Relaxed surfaces of Ni4N (Pm-3m)

Miller indices refer to the conventional cell with roughly a = 3.7 Å. A slab's termination, or an adsorbate's site, needn't be the most stable one. Unless it was free, the lattice is the bulk crystal's, which may come from another functional.

A (100) slab with CO2H added as an adsorbate (CHN16Ni64O2, net moment 23.4 μB), relaxed in r2SCAN with the first 40 atoms held:
84
Lattice="7.3881 0 0 0 7.3881 0 0 0 26.9676" pbc="T T F"
N 1.847 1.847 5.666
N 5.541 1.847 5.666
N 1.847 5.541 5.666
N 5.541 5.541 5.666
Ni 1.847 0 5.884
Ni 5.541 0 5.884
Ni 0 1.847 5.884
Ni 3.694 1.847 5.884
Ni 1.847 3.694 5.884
Ni 5.541 3.694 5.884
Ni 0 5.541 5.884
Ni 3.694 5.541 5.884
Ni 0 0 7.635
Ni 3.694 0 7.635
Ni 1.847 1.847 7.591
Ni 5.541 1.847 7.591
Ni 0 3.694 7.635
Ni 3.694 3.694 7.635
Ni 1.847 5.541 7.591
Ni 5.541 5.541 7.591
Ni 1.847 0 9.439
Ni 5.541 0 9.439
Ni 0 1.847 9.439
Ni 3.694 1.847 9.439
Ni 1.847 3.694 9.439
Ni 5.541 3.694 9.439
Ni 0 5.541 9.439
Ni 3.694 5.541 9.439
N 1.847 1.847 9.46
N 5.541 1.847 9.46
N 1.847 5.541 9.46
N 5.541 5.541 9.46
Ni 0 0 11.309
Ni 3.694 0 11.309
Ni 1.847 1.847 11.309
Ni 5.541 1.847 11.309
Ni 0 3.694 11.309
Ni 3.694 3.694 11.309
Ni 1.847 5.541 11.309
Ni 5.541 5.541 11.309
Ni 0.001 1.857 13.147
Ni 3.694 1.862 13.133
Ni 3.694 5.531 13.145
Ni 1.851 0.001 13.175
Ni 5.535 0 13.168
N 1.847 1.846 13.17
N 5.542 1.844 13.162
Ni 1.85 3.694 13.178
Ni 5.54 3.693 13.194
Ni 0.001 5.528 13.157
N 1.848 5.545 13.164
N 5.542 5.543 13.162
Ni 3.693 0.02 15.018
Ni 1.881 1.828 15.025
Ni 5.521 1.802 15.019
Ni 0.005 3.709 14.976
Ni 3.693 3.676 14.998
Ni 1.855 5.56 15.014
Ni 5.535 5.588 15.013
Ni 0.007 7.38 14.994
Ni 5.566 3.691 16.698
Ni 0.004 1.824 16.761
Ni 1.785 3.7 16.766
Ni 3.698 5.559 16.773
Ni 1.815 0.008 16.888
Ni 5.61 0.001 16.929
N 5.543 1.838 16.876
N 1.866 1.855 16.896
N 1.848 5.546 16.884
N 5.551 5.534 16.873
Ni 3.703 1.808 17.032
Ni 0.003 5.604 16.971
Ni 3.678 3.745 18.598
Ni 3.713 7.272 18.625
Ni 1.855 1.925 18.713
Ni 5.535 2.033 18.717
Ni 7.349 3.675 18.654
Ni 1.91 5.442 18.674
Ni 5.448 5.415 18.674
Ni 7.382 7.359 18.758
O 0.544 1.362 20.031
C 7.023 2.336 19.975
H 6.077 3.473 21.131
O 6.725 2.761 21.226

A (100) slab with CO2H added as an adsorbate (CHN16Ni64O2, net moment 22.8 μB), relaxed in r2SCAN with the first 40 atoms held:
84
Lattice="7.3881 0 0 0 7.3881 0 0 0 26.9676" pbc="T T F"
N 1.847 1.847 5.666
N 5.541 1.847 5.666
N 1.847 5.541 5.666
N 5.541 5.541 5.666
Ni 1.847 0 5.884
Ni 5.541 0 5.884
Ni 0 1.847 5.884
Ni 3.694 1.847 5.884
Ni 1.847 3.694 5.884
Ni 5.541 3.694 5.884
Ni 0 5.541 5.884
Ni 3.694 5.541 5.884
Ni 0 0 7.635
Ni 3.694 0 7.635
Ni 1.847 1.847 7.591
Ni 5.541 1.847 7.591
Ni 0 3.694 7.635
Ni 3.694 3.694 7.635
Ni 1.847 5.541 7.591
Ni 5.541 5.541 7.591
Ni 1.847 0 9.439
Ni 5.541 0 9.439
Ni 0 1.847 9.439
Ni 3.694 1.847 9.439
Ni 1.847 3.694 9.439
Ni 5.541 3.694 9.439
Ni 0 5.541 9.439
Ni 3.694 5.541 9.439
N 1.847 1.847 9.46
N 5.541 1.847 9.46
N 1.847 5.541 9.46
N 5.541 5.541 9.46
Ni 0 0 11.309
Ni 3.694 0 11.309
Ni 1.847 1.847 11.309
Ni 5.541 1.847 11.309
Ni 0 3.694 11.309
Ni 3.694 3.694 11.309
Ni 1.847 5.541 11.309
Ni 5.541 5.541 11.309
Ni 0.002 1.822 13.149
Ni 3.694 1.82 13.147
Ni 1.848 3.695 13.133
Ni 5.542 3.693 13.144
Ni 1.848 -0.001 13.209
N 1.848 1.85 13.179
N 5.542 1.848 13.154
N 1.848 5.539 13.187
N 5.542 5.538 13.154
Ni 0.003 5.567 13.155
Ni 3.693 5.567 13.153
Ni 5.542 7.387 13.17
Ni 3.714 0 14.973
Ni 7.371 0.002 14.973
Ni 1.85 1.947 15.03
Ni 5.542 1.891 15.002
Ni 0.017 3.691 15.005
Ni 3.68 3.694 15.003
Ni 1.85 5.445 15.039
Ni 5.542 5.492 15
Ni 1.85 7.387 16.605
Ni 3.695 1.836 16.85
Ni 5.541 3.692 16.79
Ni 0.004 5.551 16.837
Ni 3.694 5.551 16.845
Ni 5.543 7.385 16.831
Ni 0.003 1.832 16.856
N 5.543 1.845 16.864
N 1.849 1.851 16.902
N 1.85 5.544 16.943
N 5.543 5.538 16.863
Ni 1.846 3.695 17.13
Ni 3.868 0.02 18.649
Ni 3.767 3.69 18.621
Ni 7.313 3.691 18.617
Ni 7.213 0.021 18.655
Ni 1.848 1.455 18.722
Ni 5.538 1.915 18.676
Ni 5.544 5.482 18.663
Ni 1.841 5.867 18.714
C 1.816 0.568 20.355
O 1.806 6.685 20.449
H 1.796 2.118 21.398
O 1.792 1.165 21.556

A (100) slab with CO2H added as an adsorbate (CHN16Ni64O2, net moment 23.7 μB), relaxed in r2SCAN with the first 40 atoms held:
84
Lattice="7.3881 0 0 0 7.3881 0 0 0 26.9676" pbc="T T F"
N 1.847 1.847 5.666
N 5.541 1.847 5.666
N 1.847 5.541 5.666
N 5.541 5.541 5.666
Ni 1.847 0 5.884
Ni 5.541 0 5.884
Ni 0 1.847 5.884
Ni 3.694 1.847 5.884
Ni 1.847 3.694 5.884
Ni 5.541 3.694 5.884
Ni 0 5.541 5.884
Ni 3.694 5.541 5.884
Ni 0 0 7.635
Ni 3.694 0 7.635
Ni 1.847 1.847 7.591
Ni 5.541 1.847 7.591
Ni 0 3.694 7.635
Ni 3.694 3.694 7.635
Ni 1.847 5.541 7.591
Ni 5.541 5.541 7.591
Ni 1.847 0 9.439
Ni 5.541 0 9.439
Ni 0 1.847 9.439
Ni 3.694 1.847 9.439
Ni 1.847 3.694 9.439
Ni 5.541 3.694 9.439
Ni 0 5.541 9.439
Ni 3.694 5.541 9.439
N 1.847 1.847 9.46
N 5.541 1.847 9.46
N 1.847 5.541 9.46
N 5.541 5.541 9.46
Ni 0 0 11.309
Ni 3.694 0 11.309
Ni 1.847 1.847 11.309
Ni 5.541 1.847 11.309
Ni 0 3.694 11.309
Ni 3.694 3.694 11.309
Ni 1.847 5.541 11.309
Ni 5.541 5.541 11.309
Ni 3.694 1.866 13.138
Ni 0 5.535 13.15
Ni 3.694 5.533 13.135
Ni 1.848 0.005 13.168
Ni 5.54 0.005 13.168
N 1.846 1.848 13.171
N 5.542 1.848 13.171
Ni 0 1.862 13.15
Ni 1.852 3.697 13.179
Ni 5.536 3.697 13.179
N 1.847 5.548 13.162
N 5.541 5.548 13.162
Ni 0 0.01 14.998
Ni 3.694 0.014 15.007
Ni 1.893 1.82 15.027
Ni 5.495 1.82 15.027
Ni 0 3.716 14.954
Ni 3.694 3.69 14.977
Ni 1.847 5.597 15.009
Ni 5.541 5.597 15.009
Ni 0 1.859 16.746
Ni 1.816 3.697 16.681
Ni 5.572 3.697 16.681
Ni 3.694 5.573 16.764
N 1.843 1.846 16.913
N 5.545 1.846 16.913
N 1.846 5.539 16.878
N 5.542 5.539 16.878
Ni 0 5.578 16.928
Ni 1.765 0.007 16.959
Ni 5.623 0.007 16.959
Ni 3.694 1.729 16.955
Ni 3.694 3.736 18.54
Ni 3.694 7.272 18.613
Ni 1.918 2.096 18.714
Ni 5.47 2.096 18.714
Ni 0 3.682 18.653
Ni 1.908 5.364 18.662
Ni 5.481 5.364 18.662
Ni 0 7.285 18.755
O 0 1.203 20.148
C 0 2.486 20.066
H 0 4.005 21.173
O 0 3.045 21.298

A (100) slab with CO2H added as an adsorbate (CHN16Ni64O2, net moment 23.7 μB), relaxed in r2SCAN with the first 40 atoms held:
84
Lattice="7.3881 0 0 0 7.3881 0 0 0 26.9676" pbc="T T F"
N 1.847 1.847 5.666
N 5.541 1.847 5.666
N 1.847 5.541 5.666
N 5.541 5.541 5.666
Ni 1.847 0 5.884
Ni 5.541 0 5.884
Ni 0 1.847 5.884
Ni 3.694 1.847 5.884
Ni 1.847 3.694 5.884
Ni 5.541 3.694 5.884
Ni 0 5.541 5.884
Ni 3.694 5.541 5.884
Ni 0 0 7.635
Ni 3.694 0 7.635
Ni 1.847 1.847 7.591
Ni 5.541 1.847 7.591
Ni 0 3.694 7.635
Ni 3.694 3.694 7.635
Ni 1.847 5.541 7.591
Ni 5.541 5.541 7.591
Ni 1.847 0 9.439
Ni 5.541 0 9.439
Ni 0 1.847 9.439
Ni 3.694 1.847 9.439
Ni 1.847 3.694 9.439
Ni 5.541 3.694 9.439
Ni 0 5.541 9.439
Ni 3.694 5.541 9.439
N 1.847 1.847 9.46
N 5.541 1.847 9.46
N 1.847 5.541 9.46
N 5.541 5.541 9.46
Ni 0 0 11.309
Ni 3.694 0 11.309
Ni 1.847 1.847 11.309
Ni 5.541 1.847 11.309
Ni 0 3.694 11.309
Ni 3.694 3.694 11.309
Ni 1.847 5.541 11.309
Ni 5.541 5.541 11.309
Ni 1.847 0 13.143
Ni 5.541 0 13.148
Ni 0.002 1.872 13.145
Ni 3.692 1.872 13.145
Ni 0.002 5.516 13.145
Ni 3.692 5.516 13.145
N 1.847 1.845 13.189
N 5.541 1.845 13.154
Ni 1.847 3.694 13.195
Ni 5.541 3.694 13.177
N 1.847 5.543 13.189
N 5.541 5.543 13.154
Ni 0.018 0 14.994
Ni 3.676 0 14.994
Ni 1.847 1.773 15.035
Ni 5.541 1.795 14.997
Ni 3.697 3.694 14.972
Ni 7.385 3.694 14.972
Ni 1.847 5.615 15.035
Ni 5.541 5.593 14.997
Ni 1.847 3.694 16.645
Ni 5.541 0 16.812
Ni 0.004 1.828 16.83
Ni 3.69 1.828 16.83
Ni 5.541 3.694 16.758
Ni 0.004 5.56 16.831
Ni 3.69 5.56 16.831
N 5.541 1.847 16.861
N 5.541 5.541 16.861
Ni 1.847 0 16.976
N 1.847 1.858 16.974
N 1.847 5.53 16.973
Ni 3.859 3.694 18.548
Ni 7.223 3.694 18.548
Ni 3.732 0 18.585
Ni 7.35 0 18.585
Ni 5.541 1.806 18.657
Ni 1.847 2.197 18.745
Ni 1.847 5.192 18.745
Ni 5.541 5.582 18.657
O 1.847 2.56 20.604
O 1.847 4.83 20.604
C 1.847 3.695 21.153
H 1.847 3.695 22.25

A (100) slab with CO2H added as an adsorbate (CHN16Ni64O2, net moment 23.9 μB), relaxed in r2SCAN with the first 40 atoms held:
84
Lattice="7.3881 0 0 0 7.3881 0 0 0 26.9676" pbc="T T F"
N 1.847 1.847 5.666
N 5.541 1.847 5.666
N 1.847 5.541 5.666
N 5.541 5.541 5.666
Ni 1.847 0 5.884
Ni 5.541 0 5.884
Ni 0 1.847 5.884
Ni 3.694 1.847 5.884
Ni 1.847 3.694 5.884
Ni 5.541 3.694 5.884
Ni 0 5.541 5.884
Ni 3.694 5.541 5.884
Ni 0 0 7.635
Ni 3.694 0 7.635
Ni 1.847 1.847 7.591
Ni 5.541 1.847 7.591
Ni 0 3.694 7.635
Ni 3.694 3.694 7.635
Ni 1.847 5.541 7.591
Ni 5.541 5.541 7.591
Ni 1.847 0 9.439
Ni 5.541 0 9.439
Ni 0 1.847 9.439
Ni 3.694 1.847 9.439
Ni 1.847 3.694 9.439
Ni 5.541 3.694 9.439
Ni 0 5.541 9.439
Ni 3.694 5.541 9.439
N 1.847 1.847 9.46
N 5.541 1.847 9.46
N 1.847 5.541 9.46
N 5.541 5.541 9.46
Ni 0 0 11.309
Ni 3.694 0 11.309
Ni 1.847 1.847 11.309
Ni 5.541 1.847 11.309
Ni 0 3.694 11.309
Ni 3.694 3.694 11.309
Ni 1.847 5.541 11.309
Ni 5.541 5.541 11.309
Ni 3.694 1.851 13.144
Ni 1.846 3.693 13.15
Ni 5.547 3.693 13.149
Ni 1.845 0.001 13.163
Ni 5.54 0.001 13.163
Ni 0 1.845 13.161
N 1.847 1.847 13.176
N 5.541 1.846 13.184
Ni 0 5.536 13.158
N 1.847 5.542 13.161
Ni 3.695 5.543 13.151
N 5.542 5.541 13.162
Ni 3.697 0.011 14.995
Ni 5.514 1.847 15.027
Ni 1.872 1.858 15.021
Ni 3.695 3.678 14.989
Ni 7.387 3.704 14.984
Ni 1.862 5.531 15.007
Ni 5.532 5.537 15.01
Ni -0.001 7.386 14.979
Ni 0.001 1.856 16.742
Ni 1.844 0.005 16.824
Ni 1.836 3.699 16.813
Ni 5.536 3.698 16.783
Ni 3.697 5.538 16.781
Ni 5.575 0.003 16.865
Ni 3.693 1.789 16.901
N 1.849 1.86 16.928
N 5.542 1.852 16.943
N 5.545 5.543 16.88
Ni 0.001 5.625 16.887
N 1.848 5.551 16.874
Ni 0.027 3.802 18.546
Ni 3.661 3.66 18.571
Ni 3.72 7.355 18.58
Ni 1.667 1.783 18.709
Ni 5.691 1.929 18.73
Ni 1.951 5.509 18.667
Ni 5.447 5.467 18.671
Ni 7.385 7.324 18.684
O 0.698 0.93 20.311
O 6.125 2.014 20.592
C 7.234 1.608 20.992
H 0.128 1.834 22.028

A (100) slab with CO2H added as an adsorbate (CHN16Ni64O2, net moment 22.9 μB), relaxed in r2SCAN with the first 40 atoms held:
84
Lattice="7.3881 0 0 0 7.3881 0 0 0 26.9676" pbc="T T F"
N 1.847 1.847 5.666
N 5.541 1.847 5.666
N 1.847 5.541 5.666
N 5.541 5.541 5.666
Ni 1.847 0 5.884
Ni 5.541 0 5.884
Ni 0 1.847 5.884
Ni 3.694 1.847 5.884
Ni 1.847 3.694 5.884
Ni 5.541 3.694 5.884
Ni 0 5.541 5.884
Ni 3.694 5.541 5.884
Ni 0 0 7.635
Ni 3.694 0 7.635
Ni 1.847 1.847 7.591
Ni 5.541 1.847 7.591
Ni 0 3.694 7.635
Ni 3.694 3.694 7.635
Ni 1.847 5.541 7.591
Ni 5.541 5.541 7.591
Ni 1.847 0 9.439
Ni 5.541 0 9.439
Ni 0 1.847 9.439
Ni 3.694 1.847 9.439
Ni 1.847 3.694 9.439
Ni 5.541 3.694 9.439
Ni 0 5.541 9.439
Ni 3.694 5.541 9.439
N 1.847 1.847 9.46
N 5.541 1.847 9.46
N 1.847 5.541 9.46
N 5.541 5.541 9.46
Ni 0 0 11.309
Ni 3.694 0 11.309
Ni 1.847 1.847 11.309
Ni 5.541 1.847 11.309
Ni 0 3.694 11.309
Ni 3.694 3.694 11.309
Ni 1.847 5.541 11.309
Ni 5.541 5.541 11.309
Ni 3.695 1.848 13.134
Ni 3.694 5.54 13.149
Ni 1.855 0 13.167
Ni 5.548 0.001 13.161
Ni 0 1.847 13.17
N 1.848 1.846 13.17
N 5.541 1.849 13.171
Ni 1.838 3.694 13.162
Ni 5.535 3.695 13.156
Ni -0.001 5.542 13.165
N 1.846 5.541 13.162
N 5.541 5.543 13.166
Ni 3.696 0.024 15.012
Ni 1.886 1.848 15.016
Ni 5.508 1.85 15.023
Ni 3.703 3.67 15.008
Ni 7.38 3.711 14.981
Ni 1.873 5.546 15.01
Ni 5.513 5.539 15.016
Ni 7.384 7.372 14.984
Ni 0.001 1.843 16.745
Ni 5.566 0.003 16.842
Ni 1.823 3.693 16.784
Ni 3.692 5.545 16.762
N 1.853 1.836 16.889
N 5.539 1.858 16.894
Ni 5.632 3.7 16.879
N 1.842 5.534 16.874
N 5.54 5.548 16.884
Ni 1.756 7.38 16.863
Ni 3.696 1.837 17.001
Ni 7.385 5.546 16.97
Ni 3.721 3.713 18.595
Ni 3.634 7.352 18.595
Ni 5.599 1.787 18.703
Ni 1.765 1.945 18.68
Ni 7.38 3.78 18.719
Ni 1.984 5.492 18.671
Ni 5.384 5.542 18.679
Ni 0.04 7.328 18.73
O 6.588 1.016 20.209
O 0.802 2.655 20.228
C 7.007 2.206 20.507
H 6.427 2.768 21.243

A (100) slab with C added as an adsorbate (CN4Ni16, net moment 4 μB), relaxed in RPBE with the first 10 atoms held:
21
Lattice="3.7615 3.7615 0 -3.7615 3.7615 0 0 0 19.622" pbc="T T F"
N -1.881 1.881 5.668
N 1.881 1.881 5.668
Ni 0 1.881 5.85
Ni -1.881 3.762 5.85
Ni 1.881 3.762 5.85
Ni 0 5.642 5.85
Ni 0 0 7.621
Ni -1.881 1.881 7.621
Ni 1.881 1.881 7.621
Ni 0 3.762 7.621
Ni 0 1.881 9.49
Ni -1.881 3.762 9.478
Ni 1.881 3.762 9.478
N -1.848 5.642 9.5
N 1.848 5.642 9.5
Ni 0 5.643 9.638
Ni 0 0.071 11.406
Ni -1.863 1.881 11.38
Ni 1.863 1.881 11.38
Ni 0 3.691 11.405
C 0 1.881 11.702

A (100) slab with CO added as an adsorbate (CN16Ni64O, net moment 23.7 μB), relaxed in r2SCAN with the first 40 atoms held:
82
Lattice="7.3881 0 0 0 7.3881 0 0 0 26.9676" pbc="T T F"
N 1.847 1.847 5.666
N 5.541 1.847 5.666
N 1.847 5.541 5.666
N 5.541 5.541 5.666
Ni 1.847 0 5.884
Ni 5.541 0 5.884
Ni 0 1.847 5.884
Ni 3.694 1.847 5.884
Ni 1.847 3.694 5.884
Ni 5.541 3.694 5.884
Ni 0 5.541 5.884
Ni 3.694 5.541 5.884
Ni 0 0 7.635
Ni 3.694 0 7.635
Ni 1.847 1.847 7.591
Ni 5.541 1.847 7.591
Ni 0 3.694 7.635
Ni 3.694 3.694 7.635
Ni 1.847 5.541 7.591
Ni 5.541 5.541 7.591
Ni 1.847 0 9.439
Ni 5.541 0 9.439
Ni 0 1.847 9.439
Ni 3.694 1.847 9.439
Ni 1.847 3.694 9.439
Ni 5.541 3.694 9.439
Ni 0 5.541 9.439
Ni 3.694 5.541 9.439
N 1.847 1.847 9.46
N 5.541 1.847 9.46
N 1.847 5.541 9.46
N 5.541 5.541 9.46
Ni 0 0 11.309
Ni 3.694 0 11.309
Ni 1.847 1.847 11.309
Ni 5.541 1.847 11.309
Ni 0 3.694 11.309
Ni 3.694 3.694 11.309
Ni 1.847 5.541 11.309
Ni 5.541 5.541 11.309
Ni 5.541 0 13.163
N 1.847 1.847 13.172
Ni 3.695 1.847 13.152
N 5.541 1.847 13.168
Ni 7.387 1.847 13.152
Ni 1.847 3.695 13.152
Ni 5.541 3.694 13.163
Ni 0 5.541 13.163
N 1.847 5.541 13.168
Ni 3.694 5.541 13.163
N 5.541 5.541 13.163
Ni 1.847 7.387 13.152
Ni 0.004 0.004 14.995
Ni 3.69 0.004 14.995
Ni 1.847 1.849 15.012
Ni 5.541 1.847 15.017
Ni 0.004 3.689 14.995
Ni 3.69 3.689 14.995
Ni 1.847 5.54 15.017
Ni 5.541 5.54 15.013
Ni 3.696 1.847 16.84
Ni 7.386 1.847 16.84
Ni 1.847 3.696 16.842
Ni 5.541 3.694 16.838
Ni 3.695 5.54 16.835
Ni 7.387 5.54 16.835
Ni 1.847 7.385 16.837
Ni 5.541 7.386 16.832
N 1.847 1.846 16.889
N 5.541 1.846 16.898
N 1.847 5.54 16.898
N 5.541 5.54 16.88
Ni 3.715 3.714 18.604
Ni 7.367 3.714 18.604
Ni 3.713 7.367 18.601
Ni 7.369 7.367 18.601
Ni 1.847 1.845 18.742
Ni 5.541 1.839 18.685
Ni 1.847 5.543 18.685
Ni 5.541 5.545 18.686
C 1.847 1.851 20.46
O 1.847 1.856 21.609

A (100) slab with CO added as an adsorbate (CN16Ni64O, net moment 24.6 μB), relaxed in r2SCAN with the first 40 atoms held:
82
Lattice="7.3881 0 0 0 7.3881 0 0 0 26.9676" pbc="T T F"
N 1.847 1.847 5.666
N 5.541 1.847 5.666
N 1.847 5.541 5.666
N 5.541 5.541 5.666
Ni 1.847 0 5.884
Ni 5.541 0 5.884
Ni 0 1.847 5.884
Ni 3.694 1.847 5.884
Ni 1.847 3.694 5.884
Ni 5.541 3.694 5.884
Ni 0 5.541 5.884
Ni 3.694 5.541 5.884
Ni 0 0 7.635
Ni 3.694 0 7.635
Ni 1.847 1.847 7.591
Ni 5.541 1.847 7.591
Ni 0 3.694 7.635
Ni 3.694 3.694 7.635
Ni 1.847 5.541 7.591
Ni 5.541 5.541 7.591
Ni 1.847 0 9.439
Ni 5.541 0 9.439
Ni 0 1.847 9.439
Ni 3.694 1.847 9.439
Ni 1.847 3.694 9.439
Ni 5.541 3.694 9.439
Ni 0 5.541 9.439
Ni 3.694 5.541 9.439
N 1.847 1.847 9.46
N 5.541 1.847 9.46
N 1.847 5.541 9.46
N 5.541 5.541 9.46
Ni 0 0 11.309
Ni 3.694 0 11.309
Ni 1.847 1.847 11.309
Ni 5.541 1.847 11.309
Ni 0 3.694 11.309
Ni 3.694 3.694 11.309
Ni 1.847 5.541 11.309
Ni 5.541 5.541 11.309
Ni 3.693 1.847 13.126
Ni 3.692 5.541 13.132
Ni 1.821 0.001 13.155
Ni 5.564 0 13.158
Ni 0 1.847 13.204
N 1.848 1.847 13.178
N 5.54 1.847 13.16
Ni 1.821 3.693 13.155
Ni 5.564 3.694 13.158
N 1.847 5.541 13.166
N 5.538 5.541 13.165
Ni 7.387 5.541 13.195
Ni 3.688 0.007 15.009
Ni 1.95 1.847 15.027
Ni 5.437 1.847 15.018
Ni 3.688 3.687 15.009
Ni 7.384 3.702 14.987
Ni 1.892 5.541 15.014
Ni 5.484 5.541 15.013
Ni 7.384 7.38 14.987
Ni 7.376 1.847 16.666
Ni 5.553 0.003 16.838
Ni 1.809 3.695 16.842
Ni 5.553 3.691 16.838
Ni 3.688 5.541 16.81
Ni 7.382 5.541 16.847
Ni 1.809 7.387 16.842
N 1.849 1.847 16.909
N 5.527 1.847 16.879
N 1.84 5.541 16.898
N 5.536 5.541 16.889
Ni 3.69 1.847 17.029
Ni 7.309 0.078 18.621
Ni 7.309 3.616 18.621
Ni 3.692 3.785 18.621
Ni 3.692 7.297 18.621
Ni 1.735 1.847 18.72
Ni 5.53 1.847 18.744
Ni 1.809 5.541 18.679
Ni 5.536 5.541 18.69
C 7.31 1.847 19.504
O 0.648 1.847 20.518

A (100) slab with CO added as an adsorbate (CN16Ni64O, net moment 24.9 μB), relaxed in r2SCAN with the first 40 atoms held:
82
Lattice="7.3881 0 0 0 7.3881 0 0 0 26.9676" pbc="T T F"
N 1.847 1.847 5.666
N 5.541 1.847 5.666
N 1.847 5.541 5.666
N 5.541 5.541 5.666
Ni 1.847 0 5.884
Ni 5.541 0 5.884
Ni 0 1.847 5.884
Ni 3.694 1.847 5.884
Ni 1.847 3.694 5.884
Ni 5.541 3.694 5.884
Ni 0 5.541 5.884
Ni 3.694 5.541 5.884
Ni 0 0 7.635
Ni 3.694 0 7.635
Ni 1.847 1.847 7.591
Ni 5.541 1.847 7.591
Ni 0 3.694 7.635
Ni 3.694 3.694 7.635
Ni 1.847 5.541 7.591
Ni 5.541 5.541 7.591
Ni 1.847 0 9.439
Ni 5.541 0 9.439
Ni 0 1.847 9.439
Ni 3.694 1.847 9.439
Ni 1.847 3.694 9.439
Ni 5.541 3.694 9.439
Ni 0 5.541 9.439
Ni 3.694 5.541 9.439
N 1.847 1.847 9.46
N 5.541 1.847 9.46
N 1.847 5.541 9.46
N 5.541 5.541 9.46
Ni 0 0 11.309
Ni 3.694 0 11.309
Ni 1.847 1.847 11.309
Ni 5.541 1.847 11.309
Ni 0 3.694 11.309
Ni 3.694 3.694 11.309
Ni 1.847 5.541 11.309
Ni 5.541 5.541 11.309
Ni 3.694 1.847 13.138
Ni 3.694 5.542 13.143
Ni 1.84 -0.001 13.161
Ni 5.548 -0.001 13.161
Ni 0 1.848 13.178
N 1.846 1.847 13.162
N 5.542 1.847 13.162
Ni 1.842 3.695 13.162
Ni 5.547 3.695 13.162
Ni 0 5.54 13.162
N 1.847 5.541 13.171
N 5.541 5.541 13.171
Ni 3.694 0 15
Ni 1.919 1.846 15.01
Ni 5.469 1.846 15.01
Ni 0 3.714 14.989
Ni 3.694 3.694 14.998
Ni 1.857 5.543 15.021
Ni 5.531 5.543 15.021
Ni 0 7.368 14.989
Ni 0 1.848 16.701
Ni 1.821 0 16.831
Ni 5.568 0 16.831
Ni 1.822 3.694 16.833
Ni 5.566 3.694 16.833
Ni 3.694 5.54 16.775
N 1.842 1.847 16.886
Ni 3.694 1.85 16.91
N 5.546 1.847 16.886
N 1.843 5.541 16.905
N 5.545 5.541 16.905
Ni 0 5.536 16.963
Ni 0 0.165 18.637
Ni 0 3.522 18.634
Ni 3.694 3.742 18.6
Ni 3.694 7.342 18.598
Ni 1.867 1.843 18.711
Ni 5.521 1.843 18.711
Ni 1.918 5.548 18.692
Ni 5.47 5.548 18.692
C 0 1.842 19.63
O 0 1.853 20.84

A (100) slab with CO added as an adsorbate (CN16Ni64O, net moment 24.3 μB), relaxed in r2SCAN with the first 40 atoms held:
82
Lattice="7.3881 0 0 0 7.3881 0 0 0 26.9676" pbc="T T F"
N 1.847 1.847 5.666
N 5.541 1.847 5.666
N 1.847 5.541 5.666
N 5.541 5.541 5.666
Ni 1.847 0 5.884
Ni 5.541 0 5.884
Ni 0 1.847 5.884
Ni 3.694 1.847 5.884
Ni 1.847 3.694 5.884
Ni 5.541 3.694 5.884
Ni 0 5.541 5.884
Ni 3.694 5.541 5.884
Ni 0 0 7.635
Ni 3.694 0 7.635
Ni 1.847 1.847 7.591
Ni 5.541 1.847 7.591
Ni 0 3.694 7.635
Ni 3.694 3.694 7.635
Ni 1.847 5.541 7.591
Ni 5.541 5.541 7.591
Ni 1.847 0 9.439
Ni 5.541 0 9.439
Ni 0 1.847 9.439
Ni 3.694 1.847 9.439
Ni 1.847 3.694 9.439
Ni 5.541 3.694 9.439
Ni 0 5.541 9.439
Ni 3.694 5.541 9.439
N 1.847 1.847 9.46
N 5.541 1.847 9.46
N 1.847 5.541 9.46
N 5.541 5.541 9.46
Ni 0 0 11.309
Ni 3.694 0 11.309
Ni 1.847 1.847 11.309
Ni 5.541 1.847 11.309
Ni 0 3.694 11.309
Ni 3.694 3.694 11.309
Ni 1.847 5.541 11.309
Ni 5.541 5.541 11.309
Ni 1.849 0.001 13.15
Ni 5.533 0 13.15
N 1.848 1.849 13.162
N 5.541 1.847 13.169
Ni 0 1.85 13.15
Ni 3.695 1.853 13.17
Ni 1.853 3.695 13.171
Ni 5.54 3.694 13.165
Ni 0 5.533 13.151
N 1.847 5.541 13.168
Ni 3.694 5.54 13.164
N 5.541 5.541 13.168
Ni 0.007 0.008 14.995
Ni 1.823 1.818 15.015
Ni 5.574 1.832 15.017
Ni 3.703 3.703 14.987
Ni 7.373 3.689 14.995
Ni 1.83 5.579 15.017
Ni 5.554 5.553 15.018
Ni 3.687 7.374 14.996
Ni 3.689 1.831 16.761
Ni 1.828 3.69 16.757
Ni 7.38 5.546 16.795
Ni 5.543 7.382 16.792
Ni 1.868 0 16.899
N 5.533 1.847 16.899
N 1.849 1.852 16.89
Ni 7.386 1.867 16.892
Ni 5.472 3.691 16.901
N 1.844 5.535 16.899
Ni 3.688 5.477 16.898
N 5.534 5.536 16.897
Ni 7.352 3.707 18.596
Ni 3.707 7.357 18.598
Ni 7.377 7.379 18.6
Ni 5.512 1.761 18.689
Ni 1.863 1.87 18.738
Ni 3.637 3.643 18.666
Ni 1.763 5.507 18.69
Ni 5.585 5.589 18.691
C 2.873 2.936 20.086
O 2.694 2.796 21.233
